Relaxed structures from a DFT study of interstitial H next to interstitial H in Ga2O3 (C2/m)

They can include metastable forms, forms that only their symmetry keeps from distorting, and reference structures, such as a clean host or a free molecule. Many lattices were held, and may come from another functional. Learned potentials proposed many of the starting structures, and made any amorphous part.

A supercell with the defect (32 Ga, 2 H and 48 O atoms), relaxed in r2SCAN:
82
Lattice="-7.5171 -1.5199 5.6388 -6.1283 7.5996 -0.0022 -4.7395 -7.5996 -5.6432" pbc="T T T"
O -8.836 -3.047 -5.291
Ga -6.938 -6.082 -4.608
Ga -6.959 -3.052 -4.599
O -5.038 -6.085 -4.258
O -11.172 -1.513 -4.259
Ga -4.035 -4.568 -3.971
Ga -10.164 -3.026 -3.978
Ga -10.165 -0.001 -3.973
O -7.312 -7.6 -3.448
O -7.324 -4.573 -3.442
O -7.333 -1.534 -3.446
O -9.67 -6.06 -2.193
O -9.679 -3.034 -2.208
O -3.632 -1.557 -2.188
O -9.673 -0.002 -2.207
O -9.684 3.032 -2.203
Ga -6.838 -4.576 -1.673
Ga -12.964 -3.035 -1.669
Ga -6.838 -1.534 -1.681
Ga -12.964 -0.002 -1.674
Ga -6.829 1.522 -1.674
O -11.961 -4.55 -1.383
O -5.847 -3.056 -1.39
O -11.959 -1.518 -1.384
O -5.852 -0.009 -1.394
O -11.959 1.512 -1.385
O -5.848 3.046 -1.371
Ga -10.047 -1.518 -1.055
Ga -10.038 -7.584 -1.047
Ga -10.054 -4.546 -1.037
Ga -3.942 -3.057 -1.032
Ga -3.958 -0.006 -1.014
Ga -10.047 1.512 -1.045
O -8.158 -4.558 -0.352
O -14.3 -3.047 -0.365
O -8.163 -1.521 -0.361
O -14.297 0.008 -0.364
O -2.033 -0.002 -0.383
O -8.151 1.521 -0.354
O -8.169 4.564 -0.349
O -16.357 -1.518 0.349
O -10.217 0.018 0.35
O -10.205 3.026 0.346
O -10.22 -6.069 0.361
O -10.222 -3.057 0.351
O -4.097 -1.515 0.362
O -4.082 1.522 0.354
Ga -8.272 -3.056 1.025
Ga -14.494 -1.521 1.041
Ga -8.271 0.024 1.024
Ga -14.472 1.529 1.048
Ga -8.321 3.042 1.046
Ga -8.341 6.076 1.042
O -6.366 -3.068 1.334
O -12.616 -1.528 1.342
O -6.366 0.041 1.338
O -12.572 -4.584 1.362
O -12.565 1.532 1.364
O -6.416 3.051 1.383
Ga -11.606 -3.054 1.649
Ga -11.606 -0.004 1.644
H -10.247 -1.527 1.72
Ga -5.444 -1.513 1.669
Ga -5.391 1.55 1.678
Ga -11.523 3.021 1.664
O -8.691 -4.54 2.206
O -8.353 -1.514 2.201
O -14.842 0.01 2.199
O -8.684 1.514 2.203
O -8.706 4.558 2.203
H -10.469 -1.524 2.421
O -11.154 0.023 3.447
O -11.062 3.032 3.436
O -11.091 6.086 3.438
Ga -8.144 -1.514 4.02
Ga -8.22 1.531 3.979
Ga -14.358 3.043 3.979
O -7.201 0.033 4.303
O -13.331 4.537 4.3
Ga -11.454 1.526 4.6
Ga -11.427 4.554 4.586
O -9.554 1.515 5.283

A supercell with the defect (32 Ga, 2 H and 48 O atoms), relaxed in HSE06:
82
Lattice="-7.5171 -1.5199 5.6388 -6.1283 7.5996 -0.0022 -4.7395 -7.5996 -5.6432" pbc="T T T"
O -8.833 -3.049 -5.282
Ga -6.935 -6.082 -4.607
Ga -6.955 -3.053 -4.599
O -5.031 -6.085 -4.265
O -11.164 -1.515 -4.267
Ga -4.041 -4.567 -3.975
Ga -10.169 -3.028 -3.981
Ga -10.171 -0.001 -3.977
O -7.284 -7.601 -3.447
O -7.299 -4.573 -3.442
O -7.307 -1.534 -3.445
O -9.695 -6.059 -2.196
O -9.704 -3.033 -2.21
O -3.659 -1.557 -2.19
O -9.699 -0.002 -2.209
O -9.71 3.029 -2.205
Ga -6.833 -4.575 -1.672
Ga -12.958 -3.035 -1.667
Ga -6.832 -1.534 -1.679
Ga -12.959 -0.002 -1.673
Ga -6.824 1.523 -1.669
O -11.966 -4.55 -1.378
O -5.854 -3.056 -1.382
O -11.966 -1.518 -1.381
O -5.858 -0.009 -1.385
O -11.967 1.512 -1.381
O -5.854 3.047 -1.366
Ga -10.051 -1.518 -1.057
Ga -10.04 -7.584 -1.048
Ga -10.057 -4.544 -1.039
Ga -3.944 -3.058 -1.037
Ga -3.962 -0.007 -1.012
Ga -10.053 1.511 -1.046
O -8.16 -4.556 -0.361
O -14.303 -3.047 -0.376
O -8.165 -1.522 -0.371
O -14.3 0.009 -0.375
O -2.033 -0.001 -0.397
O -8.154 1.519 -0.362
O -8.171 4.564 -0.361
O -10.216 -6.068 0.371
O -10.22 -3.056 0.359
O -16.352 -1.518 0.361
O -4.092 -1.513 0.372
O -10.217 0.016 0.358
O -4.079 1.52 0.364
O -10.203 3.027 0.356
Ga -8.268 -3.055 1.024
Ga -14.49 -1.521 1.044
Ga -8.268 0.024 1.024
Ga -14.468 1.529 1.05
Ga -8.319 3.041 1.048
Ga -8.336 6.076 1.041
O -6.362 -3.065 1.334
O -12.61 -1.528 1.337
O -6.363 0.038 1.338
O -12.565 -4.583 1.358
O -12.558 1.53 1.358
O -6.411 3.049 1.378
Ga -11.61 -3.052 1.646
Ga -11.61 -0.006 1.643
H -10.225 -1.527 1.744
Ga -5.446 -1.514 1.667
Ga -5.399 1.548 1.675
Ga -11.531 3.021 1.661
O -8.665 -4.538 2.207
O -8.351 -1.514 2.197
O -14.815 0.01 2.202
O -8.66 1.514 2.205
O -8.68 4.558 2.204
H -10.484 -1.525 2.437
O -11.18 0.023 3.447
O -11.087 3.033 3.433
O -11.114 6.087 3.436
Ga -8.141 -1.514 4.014
Ga -8.212 1.53 3.982
Ga -14.35 3.045 3.981
O -7.206 0.031 4.305
O -13.336 4.54 4.302
Ga -11.456 1.526 4.597
Ga -11.429 4.555 4.584
O -9.555 1.515 5.273

A supercell with the defect (32 Ga, 2 H and 48 O atoms), relaxed in PBEsol:
82
Lattice="-7.5171 -1.5199 5.6388 -6.1283 7.5996 -0.0022 -4.7395 -7.5996 -5.6432" pbc="T T T"
O -8.837 -3.047 -5.292
Ga -6.937 -6.082 -4.605
Ga -6.957 -3.052 -4.598
O -5.035 -6.084 -4.256
O -11.169 -1.513 -4.258
Ga -4.035 -4.566 -3.97
Ga -10.164 -3.026 -3.976
Ga -10.165 0 -3.971
O -7.317 -7.601 -3.448
O -7.331 -4.573 -3.444
O -7.341 -1.534 -3.448
O -9.664 -6.059 -2.194
O -9.673 -3.033 -2.207
O -3.63 -1.558 -2.187
O -9.667 -0.002 -2.207
O -9.678 3.031 -2.203
Ga -6.838 -4.576 -1.677
Ga -12.963 -3.035 -1.671
Ga -6.839 -1.535 -1.685
Ga -12.965 -0.002 -1.676
Ga -6.829 1.522 -1.676
O -11.963 -4.549 -1.384
O -5.85 -3.056 -1.392
O -11.962 -1.518 -1.385
O -5.855 -0.01 -1.397
O -11.963 1.512 -1.386
O -5.851 3.046 -1.372
Ga -10.05 -1.518 -1.056
Ga -10.04 -7.583 -1.049
Ga -10.056 -4.545 -1.04
Ga -3.944 -3.058 -1.034
Ga -3.962 -0.007 -1.013
Ga -10.05 1.511 -1.048
O -8.157 -4.559 -0.352
O -14.301 -3.047 -0.366
O -8.161 -1.522 -0.361
O -14.298 0.009 -0.364
O -2.032 -0.001 -0.383
O -8.15 1.521 -0.354
O -8.168 4.564 -0.348
O -16.358 -1.518 0.348
O -10.217 0.015 0.35
O -10.205 3.025 0.346
O -10.22 -6.068 0.359
O -10.221 -3.055 0.351
O -4.098 -1.515 0.363
O -4.083 1.521 0.354
Ga -8.268 -3.058 1.023
Ga -14.495 -1.521 1.043
Ga -8.269 0.026 1.023
Ga -14.47 1.528 1.05
Ga -8.319 3.042 1.049
Ga -8.339 6.076 1.044
O -6.362 -3.069 1.334
O -12.616 -1.529 1.339
O -6.364 0.041 1.337
O -12.568 -4.582 1.361
O -12.561 1.528 1.364
O -6.413 3.051 1.384
Ga -11.605 -3.05 1.649
Ga -11.606 -0.009 1.645
H -10.202 -1.527 1.739
Ga -5.446 -1.514 1.671
Ga -5.392 1.55 1.68
Ga -11.523 3.018 1.666
O -8.696 -4.539 2.204
O -8.353 -1.514 2.196
O -14.849 0.01 2.198
O -8.689 1.514 2.202
O -8.711 4.558 2.202
H -10.501 -1.525 2.442
O -11.152 0.024 3.449
O -11.056 3.032 3.436
O -11.087 6.087 3.437
Ga -8.146 -1.514 4.017
Ga -8.22 1.532 3.977
Ga -14.358 3.044 3.977
O -7.205 0.033 4.303
O -13.335 4.537 4.299
Ga -11.456 1.527 4.598
Ga -11.429 4.554 4.582
O -9.553 1.515 5.284

A supercell with the defect (32 Ga, 2 H and 48 O atoms), relaxed in RPBE:
82
Lattice="-7.5171 -1.5199 5.6388 -6.1283 7.5996 -0.0022 -4.7395 -7.5996 -5.6432" pbc="T T T"
O -8.847 -3.049 -5.303
Ga -6.948 -6.083 -4.596
Ga -6.971 -3.054 -4.588
O -5.045 -6.086 -4.237
O -11.18 -1.512 -4.238
Ga -4.029 -4.57 -3.967
Ga -10.159 -3.024 -3.973
Ga -10.158 -0.001 -3.965
O -7.37 -7.6 -3.438
O -7.383 -4.574 -3.435
O -7.392 -1.534 -3.44
O -9.616 -6.06 -2.2
O -9.626 -3.032 -2.212
O -3.569 -1.556 -2.2
O -9.617 -0.001 -2.21
O -9.629 3.034 -2.209
Ga -6.844 -4.574 -1.677
Ga -12.969 -3.033 -1.672
Ga -6.85 -1.534 -1.684
Ga -12.971 0 -1.677
Ga -6.837 1.52 -1.677
O -11.956 -4.548 -1.398
O -5.84 -3.053 -1.412
O -11.955 -1.516 -1.394
O -5.845 -0.011 -1.417
O -11.955 1.513 -1.397
O -5.84 3.042 -1.389
Ga -10.028 -7.583 -1.057
Ga -10.041 -1.518 -1.061
Ga -10.04 1.514 -1.055
Ga -10.046 -4.545 -1.049
Ga -3.933 -3.054 -1.041
Ga -3.948 -0.008 -1.03
O -14.29 -3.047 -0.351
O -2.023 -0.003 -0.365
O -8.149 -4.558 -0.339
O -8.155 -1.52 -0.344
O -14.287 0.009 -0.348
O -8.14 1.524 -0.34
O -8.157 4.564 -0.334
O -10.231 -6.067 0.348
O -10.233 -3.06 0.34
O -16.37 -1.518 0.335
O -4.11 -1.516 0.348
O -10.229 0.022 0.34
O -4.093 1.521 0.337
O -10.215 3.026 0.334
Ga -8.282 -3.056 1.04
Ga -8.282 0.025 1.04
Ga -14.508 -1.521 1.053
Ga -14.483 1.531 1.059
Ga -8.328 3.042 1.058
Ga -8.352 6.077 1.054
O -6.369 -3.071 1.34
O -6.37 0.047 1.343
O -12.581 -4.59 1.373
O -12.627 -1.53 1.356
O -12.574 1.535 1.38
O -6.421 3.052 1.398
Ga -11.611 -0.002 1.646
Ga -11.61 -3.059 1.651
H -10.284 -1.529 1.662
Ga -5.446 -1.512 1.671
Ga -5.383 1.552 1.681
Ga -11.514 3.02 1.67
O -8.748 -4.538 2.215
O -8.362 -1.514 2.219
O -14.9 0.011 2.206
O -8.74 1.515 2.211
O -8.762 4.558 2.211
H -10.415 -1.524 2.392
O -11.091 0.02 3.435
O -11.004 3.029 3.431
O -11.042 6.086 3.429
Ga -8.14 -1.515 4.037
Ga -8.227 1.533 3.977
Ga -14.364 3.04 3.977
O -7.195 0.039 4.301
O -13.324 4.529 4.297
Ga -11.444 1.523 4.589
Ga -11.417 4.552 4.575
O -9.544 1.513 5.298
